Relaxed structures from a DFT study of the reaction CH3* + H* → CH4(g) (recombinative desorption) at two neighbouring atoms of a step's edge (Si-CH3 and Ge-H) on otherwise H-covered Si(001)-2×1 with unrebonded SB steps

They can include metastable forms and reference structures, such as a clean host or a free molecule. Learned potentials proposed many of the starting structures, and made any amorphous part.

A slab (CGeH102Si203), relaxed in r2SCAN+rVV10 with the first 128 atoms held:
307
Lattice="15.3748 0 0 0 30.7495 0 0 0 25" pbc="T T F"
H 1.922 0.789 6
H 5.766 0.789 6
H 9.609 0.789 6
H 13.453 0.789 6
H 1.922 3.055 6
H 5.766 3.055 6
H 9.609 3.055 6
H 13.453 3.055 6
H 1.922 4.633 6
H 5.766 4.633 6
H 9.609 4.633 6
H 13.453 4.633 6
H 1.922 6.899 6
H 5.766 6.899 6
H 9.609 6.899 6
H 13.453 6.899 6
H 1.922 8.476 6
H 5.766 8.476 6
H 9.609 8.476 6
H 13.453 8.476 6
H 1.922 10.742 6
H 5.766 10.742 6
H 9.609 10.742 6
H 13.453 10.742 6
H 1.922 12.32 6
H 5.766 12.32 6
H 9.609 12.32 6
H 13.453 12.32 6
H 1.922 14.586 6
H 5.766 14.586 6
H 9.609 14.586 6
H 13.453 14.586 6
H 1.922 16.164 6
H 5.766 16.164 6
H 9.609 16.164 6
H 13.453 16.164 6
H 1.922 18.43 6
H 5.766 18.43 6
H 9.609 18.43 6
H 13.453 18.43 6
H 1.922 20.007 6
H 5.766 20.007 6
H 9.609 20.007 6
H 13.453 20.007 6
H 1.922 22.273 6
H 5.766 22.273 6
H 9.609 22.273 6
H 13.453 22.273 6
H 1.922 23.851 6
H 5.766 23.851 6
H 9.609 23.851 6
H 13.453 23.851 6
H 1.922 26.117 6
H 5.766 26.117 6
H 9.609 26.117 6
H 13.453 26.117 6
H 1.922 27.695 6
H 5.766 27.695 6
H 9.609 27.695 6
H 13.453 27.695 6
H 1.922 29.961 6
H 5.766 29.961 6
H 9.609 29.961 6
H 13.453 29.961 6
Si 1.922 1.922 6.968
Si 5.766 1.922 6.968
Si 9.609 1.922 6.968
Si 13.453 1.922 6.968
Si 1.922 5.766 6.968
Si 5.766 5.766 6.968
Si 9.609 5.766 6.968
Si 13.453 5.766 6.968
Si 1.922 9.609 6.968
Si 5.766 9.609 6.968
Si 9.609 9.609 6.968
Si 13.453 9.609 6.968
Si 1.922 13.453 6.968
Si 5.766 13.453 6.968
Si 9.609 13.453 6.968
Si 13.453 13.453 6.968
Si 1.922 17.297 6.968
Si 5.766 17.297 6.968
Si 9.609 17.297 6.968
Si 13.453 17.297 6.968
Si 1.922 21.14 6.968
Si 5.766 21.14 6.968
Si 9.609 21.14 6.968
Si 13.453 21.14 6.968
Si 1.922 24.984 6.968
Si 5.766 24.984 6.968
Si 9.609 24.984 6.968
Si 13.453 24.984 6.968
Si 1.922 28.828 6.968
Si 5.766 28.828 6.968
Si 9.609 28.828 6.968
Si 13.453 28.828 6.968
Si 0 1.922 8.327
Si 3.844 1.922 8.327
Si 7.687 1.922 8.327
Si 11.531 1.922 8.327
Si 0 5.766 8.327
Si 3.844 5.766 8.327
Si 7.687 5.766 8.327
Si 11.531 5.766 8.327
Si 0 9.609 8.327
Si 3.844 9.609 8.327
Si 7.687 9.609 8.327
Si 11.531 9.609 8.327
Si 0 13.453 8.327
Si 3.844 13.453 8.327
Si 7.687 13.453 8.327
Si 11.531 13.453 8.327
Si 0 17.297 8.327
Si 3.844 17.297 8.327
Si 7.687 17.297 8.327
Si 11.531 17.297 8.327
Si 0 21.14 8.327
Si 3.844 21.14 8.327
Si 7.687 21.14 8.327
Si 11.531 21.14 8.327
Si 0 24.984 8.327
Si 3.844 24.984 8.327
Si 7.687 24.984 8.327
Si 11.531 24.984 8.327
Si 0 28.828 8.327
Si 3.844 28.828 8.327
Si 7.687 28.828 8.327
Si 11.531 28.828 8.327
Si 0 0.002 9.624
Si 3.843 0.001 9.624
Si 7.688 0.001 9.624
Si 11.531 0.001 9.624
Si 0.001 7.686 9.625
Si 3.844 7.686 9.624
Si 7.689 7.685 9.624
Si 11.534 7.685 9.623
Si 0.001 3.843 9.745
Si 3.839 3.841 9.741
Si 7.689 3.842 9.743
Si 11.535 3.841 9.741
Si 3.868 11.513 9.721
Si 7.67 11.512 9.718
Si 11.543 11.514 9.722
Si 15.36 11.512 9.715
Si 3.861 15.374 9.685
Si 7.668 15.372 9.688
Si 11.542 15.369 9.695
Si 15.352 15.372 9.687
Si 3.876 19.22 9.68
Si 7.653 19.22 9.681
Si 11.567 19.22 9.68
Si 15.34 19.219 9.682
Si 3.863 23.066 9.686
Si 7.667 23.066 9.685
Si 11.552 23.066 9.685
Si 15.355 23.066 9.686
Si 3.86 26.924 9.714
Si 7.67 26.924 9.713
Si 11.549 26.924 9.713
Si 15.358 26.924 9.714
Si 1.922 0.02 10.932
Si 5.765 0.004 10.932
Si 9.61 0.017 10.931
Si 13.453 0.006 10.932
Si 1.923 7.666 10.933
Si 5.766 7.676 10.931
Si 9.613 7.657 10.929
Si 13.454 7.68 10.933
Si 9.611 19.222 10.949
Si 1.921 15.329 10.994
Si 9.6 15.316 11.014
Si 1.921 19.22 10.953
Si 1.922 23.11 10.994
Si 9.61 23.113 10.991
Si 9.61 26.995 11.049
Si 5.761 3.832 11.14
Si 9.616 3.83 11.142
Si 13.455 3.841 11.15
Si 1.925 11.442 11.053
Si 9.601 11.44 11.068
Si 13.454 11.516 11.141
Si 5.763 15.396 11.094
Si 13.451 15.386 11.102
Si 5.763 19.228 11.121
Si 13.453 19.22 11.125
Si 5.765 23.056 11.098
Si 13.454 23.054 11.098
Si 5.765 26.921 11.139
Si 13.454 26.92 11.139
Si 1.922 26.994 11.052
Si 1.922 3.842 11.152
Si 5.774 11.523 11.157
Si 1.926 13.383 12.333
Si 1.921 17.288 12.268
Si 9.61 17.294 12.265
Si 1.922 21.152 12.268
Si 9.61 21.156 12.265
Si 1.922 25.055 12.334
Si 9.61 25.058 12.33
Si 1.922 1.83 12.416
Si 5.765 1.822 12.41
Si 9.611 1.827 12.415
Si 13.454 1.824 12.411
Si 5.757 5.844 12.395
Si 9.622 5.836 12.4
Si 1.922 5.854 12.415
Si 13.456 5.859 12.41
Si 1.925 9.486 12.401
Si 5.774 9.491 12.417
Si 9.609 9.471 12.404
Si 13.454 9.5 12.41
Si 9.566 13.369 12.368
Si 1.922 28.949 12.399
Si 5.766 28.934 12.408
Si 9.609 28.948 12.4
Si 13.453 28.934 12.407
Si 5.773 13.506 12.501
Si 13.471 13.479 12.492
Si 5.762 17.308 12.515
Si 13.452 17.297 12.524
Si 13.453 21.146 12.521
Si 5.765 21.151 12.52
Si 5.765 24.96 12.495
Si 13.454 24.958 12.494
Si 0 1.21 13.629
Si 3.844 1.209 13.628
Si 7.687 1.21 13.627
Si 11.533 1.209 13.628
Si 7.689 6.417 13.601
Si 0.001 6.475 13.628
Si 3.847 6.468 13.627
Si 11.533 6.467 13.626
Si 7.695 8.811 13.614
Si 0.003 8.886 13.625
Si 3.847 8.88 13.626
Si 11.533 8.878 13.625
Si 0.001 29.548 13.624
Si 3.843 29.547 13.624
Si 7.688 29.548 13.623
Si 11.531 29.547 13.624
Si 7.795 17.353 13.748
Si 0.08 13.48 13.77
Si 3.777 13.488 13.764
Si 7.731 13.523 13.827
Ge 11.464 13.484 13.808
Si 0.111 17.3 13.762
Si 3.733 17.303 13.76
Si 11.42 17.318 13.762
Si 0.111 21.142 13.761
Si 3.733 21.143 13.761
Si 7.798 21.168 13.757
Si 11.42 21.155 13.758
Si 0.071 24.959 13.768
Si 3.773 24.96 13.768
Si 7.759 24.976 13.765
Si 11.461 24.968 13.765
H 0.095 12.264 14.642
H 3.765 12.271 14.637
H 0.088 26.177 14.639
H 3.755 26.178 14.639
H 7.777 26.202 14.623
H 11.444 26.189 14.63
H 7.068 11.295 14.748
H 11.465 12.24 14.718
H 3.848 1.738 15.025
H 7.685 1.74 15.023
H 11.534 1.738 15.025
H 15.372 1.738 15.025
H -0.002 5.945 15.025
H 3.852 5.936 15.022
H 7.686 5.896 15
H 11.532 5.934 15.021
H 7.715 9.25 15.038
H 0.009 9.415 15.021
H 3.839 9.407 15.023
H 11.522 9.406 15.022
Si 0.719 15.391 14.996
Si 3.13 15.392 14.994
Si 10.797 15.439 15.025
Si 8.392 15.462 14.982
Si 0.718 19.222 14.979
Si 3.125 19.223 14.979
Si 10.811 19.24 14.978
Si 8.405 19.257 14.977
Si 0.716 23.052 14.996
Si 3.127 23.053 14.996
Si 8.405 23.074 14.995
Si 10.815 23.064 14.995
H 0.008 29.018 15.019
H 3.835 29.017 15.019
H 7.695 29.02 15.019
H 11.524 29.018 15.019
C 7.605 12.163 15.128
H 8.589 11.837 15.473
H 7.05 12.547 15.987
H 0.183 15.406 16.389
H 3.667 15.41 16.387
H 7.842 15.46 16.372
H 11.323 15.467 16.421
H 0.182 19.222 16.372
H 3.663 19.222 16.372
H 7.864 19.243 16.368
H 11.349 19.236 16.371
H 0.18 23.034 16.388
H 3.663 23.034 16.389
H 7.867 23.047 16.387
H 11.353 23.043 16.387

A slab (CGeH104Si203), relaxed in r2SCAN+rVV10 with the first 128 atoms held:
309
Lattice="15.3748 0 0 0 30.7495 0 0 0 25" pbc="T T F"
H 1.922 0.789 6
H 5.766 0.789 6
H 9.609 0.789 6
H 13.453 0.789 6
H 1.922 3.055 6
H 5.766 3.055 6
H 9.609 3.055 6
H 13.453 3.055 6
H 1.922 4.633 6
H 5.766 4.633 6
H 9.609 4.633 6
H 13.453 4.633 6
H 1.922 6.899 6
H 5.766 6.899 6
H 9.609 6.899 6
H 13.453 6.899 6
H 1.922 8.476 6
H 5.766 8.476 6
H 9.609 8.476 6
H 13.453 8.476 6
H 1.922 10.742 6
H 5.766 10.742 6
H 9.609 10.742 6
H 13.453 10.742 6
H 1.922 12.32 6
H 5.766 12.32 6
H 9.609 12.32 6
H 13.453 12.32 6
H 1.922 14.586 6
H 5.766 14.586 6
H 9.609 14.586 6
H 13.453 14.586 6
H 1.922 16.164 6
H 5.766 16.164 6
H 9.609 16.164 6
H 13.453 16.164 6
H 1.922 18.43 6
H 5.766 18.43 6
H 9.609 18.43 6
H 13.453 18.43 6
H 1.922 20.007 6
H 5.766 20.007 6
H 9.609 20.007 6
H 13.453 20.007 6
H 1.922 22.273 6
H 5.766 22.273 6
H 9.609 22.273 6
H 13.453 22.273 6
H 1.922 23.851 6
H 5.766 23.851 6
H 9.609 23.851 6
H 13.453 23.851 6
H 1.922 26.117 6
H 5.766 26.117 6
H 9.609 26.117 6
H 13.453 26.117 6
H 1.922 27.695 6
H 5.766 27.695 6
H 9.609 27.695 6
H 13.453 27.695 6
H 1.922 29.961 6
H 5.766 29.961 6
H 9.609 29.961 6
H 13.453 29.961 6
Si 1.922 1.922 6.968
Si 5.766 1.922 6.968
Si 9.609 1.922 6.968
Si 13.453 1.922 6.968
Si 1.922 5.766 6.968
Si 5.766 5.766 6.968
Si 9.609 5.766 6.968
Si 13.453 5.766 6.968
Si 1.922 9.609 6.968
Si 5.766 9.609 6.968
Si 9.609 9.609 6.968
Si 13.453 9.609 6.968
Si 1.922 13.453 6.968
Si 5.766 13.453 6.968
Si 9.609 13.453 6.968
Si 13.453 13.453 6.968
Si 1.922 17.297 6.968
Si 5.766 17.297 6.968
Si 9.609 17.297 6.968
Si 13.453 17.297 6.968
Si 1.922 21.14 6.968
Si 5.766 21.14 6.968
Si 9.609 21.14 6.968
Si 13.453 21.14 6.968
Si 1.922 24.984 6.968
Si 5.766 24.984 6.968
Si 9.609 24.984 6.968
Si 13.453 24.984 6.968
Si 1.922 28.828 6.968
Si 5.766 28.828 6.968
Si 9.609 28.828 6.968
Si 13.453 28.828 6.968
Si 0 1.922 8.327
Si 3.844 1.922 8.327
Si 7.687 1.922 8.327
Si 11.531 1.922 8.327
Si 0 5.766 8.327
Si 3.844 5.766 8.327
Si 7.687 5.766 8.327
Si 11.531 5.766 8.327
Si 0 9.609 8.327
Si 3.844 9.609 8.327
Si 7.687 9.609 8.327
Si 11.531 9.609 8.327
Si 0 13.453 8.327
Si 3.844 13.453 8.327
Si 7.687 13.453 8.327
Si 11.531 13.453 8.327
Si 0 17.297 8.327
Si 3.844 17.297 8.327
Si 7.687 17.297 8.327
Si 11.531 17.297 8.327
Si 0 21.14 8.327
Si 3.844 21.14 8.327
Si 7.687 21.14 8.327
Si 11.531 21.14 8.327
Si 0 24.984 8.327
Si 3.844 24.984 8.327
Si 7.687 24.984 8.327
Si 11.531 24.984 8.327
Si 0 28.828 8.327
Si 3.844 28.828 8.327
Si 7.687 28.828 8.327
Si 11.531 28.828 8.327
Si 0 0.002 9.624
Si 3.844 0.002 9.624
Si 7.687 0.002 9.624
Si 11.531 0.002 9.624
Si 0 7.686 9.625
Si 3.844 7.686 9.625
Si 7.688 7.686 9.625
Si 11.531 7.686 9.625
Si 0.001 3.844 9.745
Si 3.843 3.844 9.745
Si 7.688 3.844 9.746
Si 11.53 3.844 9.746
Si 3.862 11.513 9.714
Si 7.67 11.513 9.714
Si 11.548 11.514 9.716
Si 15.36 11.513 9.713
Si 3.863 15.372 9.685
Si 7.668 15.372 9.686
Si 11.551 15.371 9.688
Si 15.356 15.372 9.686
Si 3.877 19.219 9.682
Si 7.654 19.218 9.682
Si 11.564 19.218 9.683
Si 15.339 19.218 9.683
Si 3.863 23.065 9.686
Si 7.667 23.065 9.686
Si 11.551 23.065 9.686
Si 15.354 23.065 9.686
Si 3.861 26.923 9.714
Si 7.67 26.923 9.714
Si 11.548 26.923 9.714
Si 15.358 26.923 9.714
Si 1.922 0.021 10.932
Si 5.766 0.007 10.932
Si 9.609 0.021 10.932
Si 13.453 0.006 10.933
Si 1.922 7.666 10.932
Si 5.766 7.682 10.934
Si 9.609 7.667 10.933
Si 13.453 7.681 10.933
Si 1.923 15.328 10.994
Si 9.609 15.326 10.996
Si 1.921 19.218 10.953
Si 9.609 19.216 10.955
Si 1.921 23.109 10.994
Si 9.609 23.109 10.994
Si 1.924 11.442 11.052
Si 9.607 11.442 11.053
Si 5.766 11.519 11.14
Si 13.457 11.515 11.138
Si 5.765 15.389 11.097
Si 13.456 15.386 11.1
Si 5.765 19.22 11.124
Si 13.451 19.216 11.128
Si 5.765 23.052 11.1
Si 13.453 23.051 11.1
Si 5.765 26.919 11.14
Si 13.453 26.919 11.14
Si 1.922 26.994 11.052
Si 9.609 26.994 11.052
Si 1.922 3.844 11.153
Si 5.766 3.844 11.151
Si 9.609 3.844 11.154
Si 13.453 3.844 11.151
Si 1.929 13.382 12.332
Si 9.593 13.381 12.332
Si 1.921 17.287 12.268
Si 9.608 17.284 12.271
Si 9.608 21.15 12.268
Si 1.921 21.15 12.268
Si 1.921 25.055 12.334
Si 9.609 25.054 12.334
Si 1.922 1.831 12.416
Si 5.766 1.826 12.411
Si 9.609 1.831 12.416
Si 13.453 1.825 12.411
Si 1.922 5.856 12.416
Si 5.766 5.863 12.412
Si 9.609 5.857 12.417
Si 13.453 5.862 12.412
Si 1.922 9.487 12.399
Si 5.766 9.503 12.409
Si 9.609 9.487 12.4
Si 13.454 9.502 12.409
Si 1.922 28.949 12.399
Si 5.765 28.935 12.407
Si 9.609 28.949 12.399
Si 13.453 28.935 12.408
Si 5.763 13.486 12.491
Si 13.48 13.478 12.486
Si 5.764 17.297 12.519
Si 13.45 17.291 12.528
Si 5.765 21.143 12.521
Si 13.452 21.142 12.523
Si 5.765 24.956 12.496
Si 13.452 24.956 12.496
Si -0.001 1.21 13.629
Si 3.844 1.21 13.628
Si 7.687 1.21 13.629
Si 11.532 1.21 13.629
Si 0 6.477 13.629
Si 3.844 6.477 13.628
Si 7.687 6.478 13.63
Si 11.532 6.478 13.63
Si 0.002 8.888 13.624
Si 3.843 8.889 13.624
Si 7.689 8.89 13.626
Si 11.53 8.89 13.625
Si 0 29.548 13.624
Si 3.843 29.548 13.624
Si 7.688 29.548 13.624
Si 11.53 29.548 13.624
Si 0.085 13.478 13.769
Si 3.776 13.482 13.768
Si 7.748 13.48 13.768
Ge 11.472 13.473 13.797
Si 0.111 17.296 13.763
Si 3.733 17.299 13.76
Si 7.794 17.296 13.761
Si 11.415 17.297 13.769
Si 0.11 21.139 13.761
Si 3.732 21.14 13.761
Si 7.797 21.139 13.761
Si 11.419 21.141 13.762
Si 0.07 24.957 13.768
Si 3.772 24.957 13.768
Si 7.758 24.957 13.768
Si 11.46 24.958 13.768
H 0.097 12.259 14.639
H 3.763 12.265 14.639
H 7.755 12.253 14.624
H 0.087 26.174 14.64
H 3.755 26.175 14.64
H 7.775 26.174 14.64
H 11.443 26.176 14.638
H 11.461 12.208 14.676
H 3.847 1.739 15.025
H 7.684 1.738 15.025
H 11.534 1.738 15.025
H 15.372 1.738 15.025
H -0.001 5.948 15.025
H 3.846 5.949 15.025
H 7.685 5.949 15.026
H 11.534 5.949 15.026
H 0.01 9.418 15.02
H 3.834 9.418 15.02
H 7.7 9.423 15.021
H 11.521 9.42 15.02
Si 0.721 15.387 14.998
Si 3.132 15.388 14.996
Si 8.385 15.388 15.006
Si 10.794 15.41 15.033
Si 0.718 19.218 14.98
Si 3.126 19.219 14.979
Si 8.402 19.218 14.978
Si 10.81 19.222 14.98
Si 0.716 23.049 14.996
Si 3.127 23.05 14.996
Si 8.403 23.05 14.996
Si 10.814 23.051 14.996
H 0.008 29.018 15.019
H 3.836 29.019 15.019
H 7.695 29.018 15.019
H 11.523 29.018 15.019
H 0.184 15.402 16.39
H 3.672 15.406 16.388
H 7.83 15.415 16.39
H 11.325 15.443 16.426
H 0.182 19.219 16.373
H 3.663 19.219 16.372
H 7.865 19.219 16.372
H 11.345 19.222 16.374
H 0.18 23.031 16.389
H 3.663 23.031 16.389
H 7.866 23.032 16.389
H 11.35 23.032 16.389
H 9.762 12.394 16.58
H 8.139 12.553 17.286
C 9.205 12.537 17.505
H 9.496 13.48 17.965
H 9.425 11.717 18.186

A slab (CGeH102Si203), relaxed in r2SCAN+rVV10 with the first 128 atoms held:
307
Lattice="15.3748 0 0 0 30.7495 0 0 0 25" pbc="T T F"
H 1.922 0.789 6
H 5.766 0.789 6
H 9.609 0.789 6
H 13.453 0.789 6
H 1.922 3.055 6
H 5.766 3.055 6
H 9.609 3.055 6
H 13.453 3.055 6
H 1.922 4.633 6
H 5.766 4.633 6
H 9.609 4.633 6
H 13.453 4.633 6
H 1.922 6.899 6
H 5.766 6.899 6
H 9.609 6.899 6
H 13.453 6.899 6
H 1.922 8.476 6
H 5.766 8.476 6
H 9.609 8.476 6
H 13.453 8.476 6
H 1.922 10.742 6
H 5.766 10.742 6
H 9.609 10.742 6
H 13.453 10.742 6
H 1.922 12.32 6
H 5.766 12.32 6
H 9.609 12.32 6
H 13.453 12.32 6
H 1.922 14.586 6
H 5.766 14.586 6
H 9.609 14.586 6
H 13.453 14.586 6
H 1.922 16.164 6
H 5.766 16.164 6
H 9.609 16.164 6
H 13.453 16.164 6
H 1.922 18.43 6
H 5.766 18.43 6
H 9.609 18.43 6
H 13.453 18.43 6
H 1.922 20.007 6
H 5.766 20.007 6
H 9.609 20.007 6
H 13.453 20.007 6
H 1.922 22.273 6
H 5.766 22.273 6
H 9.609 22.273 6
H 13.453 22.273 6
H 1.922 23.851 6
H 5.766 23.851 6
H 9.609 23.851 6
H 13.453 23.851 6
H 1.922 26.117 6
H 5.766 26.117 6
H 9.609 26.117 6
H 13.453 26.117 6
H 1.922 27.695 6
H 5.766 27.695 6
H 9.609 27.695 6
H 13.453 27.695 6
H 1.922 29.961 6
H 5.766 29.961 6
H 9.609 29.961 6
H 13.453 29.961 6
Si 1.922 1.922 6.968
Si 5.766 1.922 6.968
Si 9.609 1.922 6.968
Si 13.453 1.922 6.968
Si 1.922 5.766 6.968
Si 5.766 5.766 6.968
Si 9.609 5.766 6.968
Si 13.453 5.766 6.968
Si 1.922 9.609 6.968
Si 5.766 9.609 6.968
Si 9.609 9.609 6.968
Si 13.453 9.609 6.968
Si 1.922 13.453 6.968
Si 5.766 13.453 6.968
Si 9.609 13.453 6.968
Si 13.453 13.453 6.968
Si 1.922 17.297 6.968
Si 5.766 17.297 6.968
Si 9.609 17.297 6.968
Si 13.453 17.297 6.968
Si 1.922 21.14 6.968
Si 5.766 21.14 6.968
Si 9.609 21.14 6.968
Si 13.453 21.14 6.968
Si 1.922 24.984 6.968
Si 5.766 24.984 6.968
Si 9.609 24.984 6.968
Si 13.453 24.984 6.968
Si 1.922 28.828 6.968
Si 5.766 28.828 6.968
Si 9.609 28.828 6.968
Si 13.453 28.828 6.968
Si 0 1.922 8.327
Si 3.844 1.922 8.327
Si 7.687 1.922 8.327
Si 11.531 1.922 8.327
Si 0 5.766 8.327
Si 3.844 5.766 8.327
Si 7.687 5.766 8.327
Si 11.531 5.766 8.327
Si 0 9.609 8.327
Si 3.844 9.609 8.327
Si 7.687 9.609 8.327
Si 11.531 9.609 8.327
Si 0 13.453 8.327
Si 3.844 13.453 8.327
Si 7.687 13.453 8.327
Si 11.531 13.453 8.327
Si 0 17.297 8.327
Si 3.844 17.297 8.327
Si 7.687 17.297 8.327
Si 11.531 17.297 8.327
Si 0 21.14 8.327
Si 3.844 21.14 8.327
Si 7.687 21.14 8.327
Si 11.531 21.14 8.327
Si 0 24.984 8.327
Si 3.844 24.984 8.327
Si 7.687 24.984 8.327
Si 11.531 24.984 8.327
Si 0 28.828 8.327
Si 3.844 28.828 8.327
Si 7.687 28.828 8.327
Si 11.531 28.828 8.327
Si 0 0.002 9.624
Si 3.844 0.002 9.624
Si 7.687 0.002 9.624
Si 11.531 0.002 9.624
Si 0 7.686 9.624
Si 3.844 7.686 9.624
Si 7.688 7.686 9.625
Si 11.531 7.686 9.625
Si 0 3.844 9.746
Si 3.843 3.844 9.746
Si 7.689 3.844 9.746
Si 11.53 3.844 9.746
Si 3.862 11.514 9.714
Si 7.671 11.513 9.713
Si 11.547 11.515 9.716
Si 15.361 11.513 9.712
Si 3.862 15.373 9.683
Si 7.665 15.37 9.687
Si 11.554 15.37 9.688
Si 15.358 15.373 9.684
Si 3.877 19.218 9.682
Si 7.654 19.217 9.684
Si 11.564 19.217 9.684
Si 15.339 19.217 9.684
Si 3.863 23.065 9.686
Si 7.667 23.065 9.686
Si 11.551 23.065 9.686
Si 15.354 23.065 9.686
Si 3.86 26.923 9.714
Si 7.67 26.923 9.714
Si 11.548 26.923 9.714
Si 15.358 26.923 9.714
Si 1.922 0.021 10.932
Si 5.766 0.007 10.932
Si 9.609 0.021 10.932
Si 13.453 0.006 10.932
Si 1.922 7.667 10.932
Si 5.766 7.681 10.932
Si 9.609 7.667 10.934
Si 13.453 7.68 10.932
Si 1.923 15.329 10.993
Si 9.61 15.323 10.994
Si 1.921 19.218 10.954
Si 9.608 19.212 10.959
Si 1.921 23.109 10.995
Si 9.609 23.108 10.993
Si 1.924 11.443 11.052
Si 9.607 11.44 11.052
Si 5.766 11.516 11.139
Si 13.457 11.513 11.135
Si 5.762 15.388 11.097
Si 13.456 15.386 11.1
Si 5.765 19.218 11.125
Si 13.451 19.214 11.129
Si 5.765 23.051 11.1
Si 13.453 23.05 11.1
Si 5.765 26.919 11.14
Si 13.453 26.919 11.14
Si 1.922 26.994 11.052
Si 9.609 26.994 11.052
Si 1.922 3.844 11.153
Si 5.766 3.844 11.152
Si 9.609 3.845 11.155
Si 13.452 3.844 11.152
Si 1.93 13.384 12.331
Si 9.596 13.37 12.341
Si 1.92 17.287 12.269
Si 9.606 17.276 12.276
Si 1.921 21.15 12.268
Si 9.608 21.149 12.268
Si 1.921 25.055 12.334
Si 9.609 25.054 12.333
Si 1.922 1.831 12.416
Si 5.766 1.826 12.411
Si 9.609 1.831 12.416
Si 13.453 1.825 12.411
Si 1.922 5.856 12.416
Si 5.766 5.863 12.412
Si 9.61 5.858 12.419
Si 13.452 5.863 12.413
Si 1.922 9.488 12.399
Si 5.765 9.502 12.407
Si 9.609 9.489 12.4
Si 13.455 9.501 12.406
Si 1.922 28.949 12.399
Si 5.765 28.935 12.407
Si 9.609 28.949 12.399
Si 13.453 28.934 12.407
Si 5.757 13.477 12.494
Si 13.485 13.471 12.487
Si 5.764 17.293 12.523
Si 13.45 17.288 12.53
Si 5.764 21.143 12.521
Si 13.452 21.141 12.523
Si 5.765 24.956 12.495
Si 13.453 24.955 12.495
Si -0.001 1.21 13.629
Si 3.845 1.21 13.629
Si 7.687 1.21 13.629
Si 11.532 1.21 13.629
Si 0 6.477 13.629
Si 3.845 6.477 13.629
Si 7.686 6.481 13.631
Si 11.532 6.483 13.631
Si 0.001 8.889 13.624
Si 3.844 8.889 13.624
Si 7.687 8.894 13.625
Si 11.532 8.897 13.624
Si 0 29.548 13.624
Si 3.843 29.548 13.624
Si 7.688 29.548 13.624
Si 11.531 29.548 13.624
Si 7.747 13.532 13.734
Si 0.088 13.476 13.77
Si 3.773 13.48 13.772
Ge 11.476 13.492 13.787
Si 0.111 17.296 13.765
Si 3.732 17.298 13.762
Si 7.793 17.301 13.767
Si 11.415 17.3 13.771
Si 0.11 21.139 13.762
Si 3.732 21.139 13.761
Si 7.797 21.144 13.76
Si 11.419 21.145 13.761
Si 0.07 24.957 13.768
Si 3.772 24.957 13.768
Si 7.758 24.96 13.767
Si 11.46 24.96 13.767
H 0.105 12.258 14.639
H 3.753 12.262 14.641
H 0.087 26.174 14.64
H 3.756 26.174 14.64
H 7.775 26.179 14.636
H 11.443 26.179 14.636
H 3.847 1.738 15.025
H 7.684 1.738 15.025
H 11.534 1.737 15.025
H 15.371 1.738 15.025
H 3.847 5.949 15.025
H 15.372 5.949 15.026
H 7.683 5.953 15.027
H 11.535 5.955 15.028
H 0.007 9.419 15.019
H 3.837 9.419 15.019
H 7.691 9.426 15.02
H 11.528 9.431 15.018
Si 0.72 15.386 14.999
Si 3.131 15.388 14.998
Si 8.387 15.388 15.014
Si 10.789 15.41 15.038
Si 0.718 19.218 14.98
Si 3.125 19.219 14.98
Si 8.403 19.226 14.981
Si 10.809 19.227 14.982
Si 0.716 23.049 14.996
Si 3.127 23.05 14.996
Si 8.403 23.054 14.996
Si 10.814 23.054 14.996
H 0.008 29.018 15.019
H 3.836 29.018 15.019
H 7.695 29.018 15.019
H 11.523 29.018 15.019
H 9.603 11.435 15.646
H 0.182 15.4 16.391
H 3.669 15.407 16.39
H 7.828 15.406 16.397
H 11.321 15.446 16.431
H 0.181 19.219 16.374
H 3.662 19.219 16.373
H 7.865 19.227 16.374
H 11.346 19.227 16.375
H 0.18 23.031 16.389
H 3.663 23.031 16.389
H 7.866 23.033 16.388
H 11.35 23.033 16.389
C 9.413 11.71 16.682
H 8.339 11.743 16.856
H 9.844 12.691 16.881
H 9.871 10.974 17.341
